Relaxed surfaces of SmNiSb2 (P4/nmm)

Miller indices refer to the conventional cell with roughly a = 4.3 Å, c = 9.5 Å. A slab's termination, or an adsorbate's site, needn't be the most stable one. Unless it was free, the lattice is the bulk crystal's, which may come from another functional.

A (001) slab (2 Ni, 4 Sb and 2 Sm atoms), relaxed in RPBE with the first 4 atoms held:
8
Lattice="4.4294 0 0 0 4.4294 0 0 0 22.6577" pbc="T T F"
Sb 3.322 1.107 6.378
Sb 1.107 3.322 6.378
Sm 3.322 3.322 9.003
Sb 1.107 1.107 10.016
Ni 3.322 1.107 11.411
Ni 1.107 3.322 11.411
Sb 3.322 3.322 12.867
Sm 1.107 1.107 13.344

A (001) slab (2 Ni, 4 Sb and 2 Sm atoms), relaxed in RPBE with the first 5 atoms held:
8
Lattice="4.4294 0 0 0 4.4294 0 0 0 22.6577" pbc="T T F"
Sm 1.107 1.107 6.851
Sb 3.322 3.322 7.343
Ni 3.322 1.107 8.817
Ni 1.107 3.322 8.817
Sb 1.107 1.107 10.142
Sm 3.322 3.322 11.083
Sb 3.322 1.107 13.727
Sb 1.107 3.322 13.727

A (001) slab with C added as an adsorbate (1 C, 4 Ni, 8 Sb and 4 Sm atoms), relaxed in RPBE with the first 8 atoms held:
17
Lattice="4.4294 4.4294 0 -4.4294 4.4294 0 0 0 22.6577" pbc="T T F"
Sb -1.107 1.107 6.378
Sb -3.322 3.322 6.378
Sb 1.107 3.322 6.378
Sb -1.107 5.537 6.378
Sm -1.107 3.322 9.003
Sm 3.322 3.322 9.003
Sb 1.107 1.107 10.016
Sb 1.107 5.537 10.016
Ni 1.107 3.322 11.177
Ni -1.107 1.107 11.43
Ni -1.107 5.537 11.43
Ni -3.322 3.322 11.463
Sb -1.156 3.322 12.837
Sb -1.059 7.751 12.837
Sm 1.107 1.227 13.384
Sm 1.107 5.417 13.384
C -3.322 3.322 13.717

A (001) slab (4 Ni, 8 Sb and 4 Sm atoms), relaxed in RPBE with the first 8 atoms held:
16
Lattice="4.4294 4.4294 0 -4.4294 4.4294 0 0 0 22.6577" pbc="T T F"
Sb -1.107 1.107 6.378
Sb -3.322 3.322 6.378
Sb 1.107 3.322 6.378
Sb -1.107 5.537 6.378
Sm -1.107 3.322 9.003
Sm 3.322 3.322 9.003
Sb 1.107 1.107 10.016
Sb 1.107 5.537 10.016
Ni -1.107 1.107 11.405
Ni -3.322 3.322 11.408
Ni 1.107 3.322 11.403
Ni -1.107 5.537 11.405
Sb -1.106 3.322 12.866
Sb 3.321 3.322 12.866
Sm 1.107 1.106 13.34
Sm 1.107 5.538 13.34

A (001) slab with CH3 added as an adsorbate (1 C, 3 H, 4 Ni, 8 Sb and 4 Sm atoms), relaxed in RPBE with the first 10 atoms held:
20
Lattice="4.4294 4.4294 0 -4.4294 4.4294 0 0 0 22.6577" pbc="T T F"
Sm 1.107 1.107 6.851
Sm 1.107 5.537 6.851
Sb -1.107 3.322 7.343
Sb 3.322 3.322 7.343
Ni -1.107 1.107 8.817
Ni -3.322 3.322 8.817
Ni 1.107 3.322 8.817
Ni -1.107 5.537 8.817
Sb 1.107 1.107 10.142
Sb 1.107 5.537 10.142
Sm -1.107 3.34 11.102
Sm -1.107 7.709 11.088
Sb -3.282 3.455 13.653
Sb 1.068 3.455 13.653
Sb -1.107 5.477 13.762
Sb 3.322 5.465 13.786
C 3.322 5.467 15.999
H -0.204 1.559 16.329
H 3.322 4.424 16.329
H 2.419 5.988 16.329

A (001) slab with CH3 added as an adsorbate (1 C, 3 H, 4 Ni, 8 Sb and 4 Sm atoms), relaxed in RPBE with the first 8 atoms held:
20
Lattice="4.4294 4.4294 0 -4.4294 4.4294 0 0 0 22.6577" pbc="T T F"
Sb -1.107 1.107 6.378
Sb -3.322 3.322 6.378
Sb 1.107 3.322 6.378
Sb -1.107 5.537 6.378
Sm -1.107 3.322 9.003
Sm 3.322 3.322 9.003
Sb 1.107 1.107 10.016
Sb 1.107 5.537 10.016
Ni -1.116 1.276 11.355
Ni -3.151 3.314 11.352
Ni 0.941 3.332 11.362
Ni -1.099 5.368 11.357
Sb -1.104 7.751 12.586
Sb -1.108 3.321 12.933
Sm 1.108 5.536 13.327
Sm -3.317 5.535 13.571
C 1.098 1.102 16.039
H 0.284 0.475 16.453
H 0.955 2.107 16.481
H -2.397 5.137 16.482

A (001) slab (4 Ni, 8 Sb and 4 Sm atoms), relaxed in RPBE with the first 8 atoms held:
16
Lattice="4.4294 4.4294 0 -4.4294 4.4294 0 0 0 22.6577" pbc="T T F"
Sb -1.107 1.107 6.378
Sb -3.322 3.322 6.378
Sb 1.107 3.322 6.378
Sb -1.107 5.537 6.378
Sm -1.107 3.322 9.003
Sm 3.322 3.322 9.003
Sb 1.107 1.107 10.016
Sb 1.107 5.537 10.016
Ni -1.108 1.343 11.4
Ni -3.086 3.322 11.401
Ni 0.873 3.322 11.4
Ni -1.107 5.301 11.4
Sb 3.322 3.322 12.673
Sb -1.105 3.322 13.131
Sm 1.107 1.107 13.309
Sm 1.107 5.537 13.31
